Relaxed structures from a DFT study of O at the Σ9 (221)[1-10] symmetric tilt grain boundary in bcc Mo

They can include metastable forms and reference structures, such as a clean host or a free molecule. Learned potentials proposed many of the starting structures, and made any amorphous part.

A bicrystal and its third vector (Mo144O), relaxed in r2SCAN:
145
Lattice="6.6838 6.6838 -0.0041 -6.6838 6.6838 -0.0041 -0.0001 -0.0158 25.7538" pbc="T T T"
Mo -2.229 5.872 0.526
Mo 2.228 5.866 0.523
Mo -2.229 11.035 0.548
Mo -0.001 12.55 0.523
Mo -0.002 4.351 0.556
Mo 2.229 11.035 0.552
Mo -2.229 2.842 0.97
Mo 2.228 2.842 0.962
Mo -0.001 9.526 0.962
Mo 0.002 1.427 1.786
Mo -2.229 8.114 1.78
Mo 2.225 8.111 1.781
Mo -4.455 6.608 2.283
Mo -0.002 6.608 2.283
Mo 4.455 6.607 2.275
Mo -2.229 5.035 2.838
Mo 2.227 5.034 2.833
Mo 0 11.717 2.833
Mo -2.229 10.274 3.244
Mo 2.23 10.272 3.25
Mo -0.003 3.588 3.254
Mo -4.458 8.79 3.802
Mo 0.001 8.79 3.806
Mo 4.455 8.79 3.805
Mo -0.001 0.638 4.369
Mo -2.229 7.323 4.363
Mo 2.228 7.322 4.365
Mo -4.457 5.817 4.88
Mo 0 5.817 4.88
Mo 4.455 5.818 4.872
Mo -2.229 4.335 5.394
Mo 2.226 4.328 5.386
Mo 0.001 11.012 5.386
Mo -0.002 2.845 5.924
Mo -2.229 9.522 5.913
Mo 2.229 9.529 5.92
Mo -4.456 8.043 6.437
Mo -0.001 8.043 6.441
Mo 4.455 8.052 6.432
Mo -2.229 6.545 6.984
Mo 2.228 6.552 6.971
Mo -0.001 13.236 6.971
Mo -4.46 5.07 7.507
Mo 0.003 5.07 7.507
Mo 4.455 5.07 7.486
Mo -2.229 3.583 8.025
Mo 2.23 3.575 8.01
Mo -0.003 10.258 8.01
Mo -0.006 2.102 8.536
Mo -2.229 8.78 8.527
Mo 2.233 8.786 8.532
Mo -4.461 7.276 9.077
Mo 0.004 7.276 9.081
Mo 4.455 7.288 9.063
Mo -2.229 5.826 9.611
Mo 2.226 5.813 9.592
Mo 0.001 12.497 9.592
Mo -2.229 10.97 10.099
Mo 0.023 4.341 10.193
Mo 2.203 11.025 10.189
Mo 2.195 2.788 10.619
Mo -2.229 2.898 10.625
Mo 0.032 9.472 10.619
Mo -2.229 8.08 11.044
Mo 0.004 1.435 11.065
Mo 2.222 8.119 11.061
Mo 4.455 6.715 11.682
Mo -4.49 6.431 11.813
Mo 0.033 6.431 11.813
Mo 2.325 4.908 12.108
Mo -2.228 5.017 12.101
Mo -0.099 11.592 12.108
O 4.455 4.728 12.154
Mo -0.021 0.776 13.405
Mo -2.229 2.316 13.438
Mo 2.222 2.263 13.445
Mo -2.229 7.459 13.386
Mo 2.247 7.459 13.4
Mo 0.004 8.947 13.445
Mo -0.001 3.826 13.845
Mo 2.227 10.509 13.841
Mo -2.229 10.495 14.041
Mo -2.229 5.218 14.681
Mo 2.193 5.237 14.703
Mo 0.034 11.921 14.703
Mo -4.453 6.737 15.173
Mo -0.004 6.737 15.177
Mo 4.455 6.748 15.176
Mo -0.005 1.614 15.725
Mo -2.229 8.292 15.728
Mo 2.231 8.298 15.72
Mo -2.229 3.069 16.152
Mo 2.208 3.056 16.162
Mo 0.019 9.74 16.162
Mo -4.45 4.54 16.711
Mo -0.008 4.54 16.711
Mo 4.455 4.539 16.704
Mo -2.229 6.012 17.269
Mo 2.225 6.014 17.273
Mo 0.002 12.698 17.273
Mo -4.457 7.516 17.774
Mo 0 7.516 17.778
Mo 4.455 7.51 17.775
Mo -0.005 2.319 18.295
Mo -2.229 9.003 18.287
Mo 2.231 9.002 18.291
Mo -2.229 3.802 18.824
Mo 2.226 3.805 18.819
Mo 0 10.489 18.819
Mo -4.455 5.287 19.346
Mo -0.002 5.287 19.346
Mo 4.455 5.288 19.343
Mo -0.001 0.095 19.883
Mo -2.229 6.777 19.873
Mo 2.227 6.779 19.879
Mo -4.456 8.259 20.396
Mo -0.001 8.259 20.4
Mo 4.455 8.259 20.401
Mo -0.001 3.07 20.917
Mo -2.229 9.752 20.912
Mo 2.227 9.754 20.913
Mo -2.229 4.544 21.437
Mo 2.225 4.544 21.433
Mo 0.001 11.228 21.433
Mo -4.456 6.042 21.987
Mo -0.001 6.042 21.987
Mo 4.455 6.042 21.98
Mo -0.001 0.832 22.497
Mo -2.229 7.516 22.489
Mo 2.228 7.516 22.493
Mo -2.229 2.314 23.059
Mo 2.226 2.312 23.058
Mo 0.001 8.996 23.058
Mo -0.001 3.796 23.544
Mo -2.229 10.479 23.532
Mo 2.228 10.48 23.54
Mo 2.229 5.22 23.946
Mo -0.002 11.904 23.946
Mo -2.229 5.223 23.951
Mo -4.459 6.845 24.668
Mo 0.002 6.845 24.672
Mo 4.455 6.842 24.67
Mo -0.004 1.633 24.97
Mo -2.229 8.316 24.963
Mo 2.23 8.317 24.966
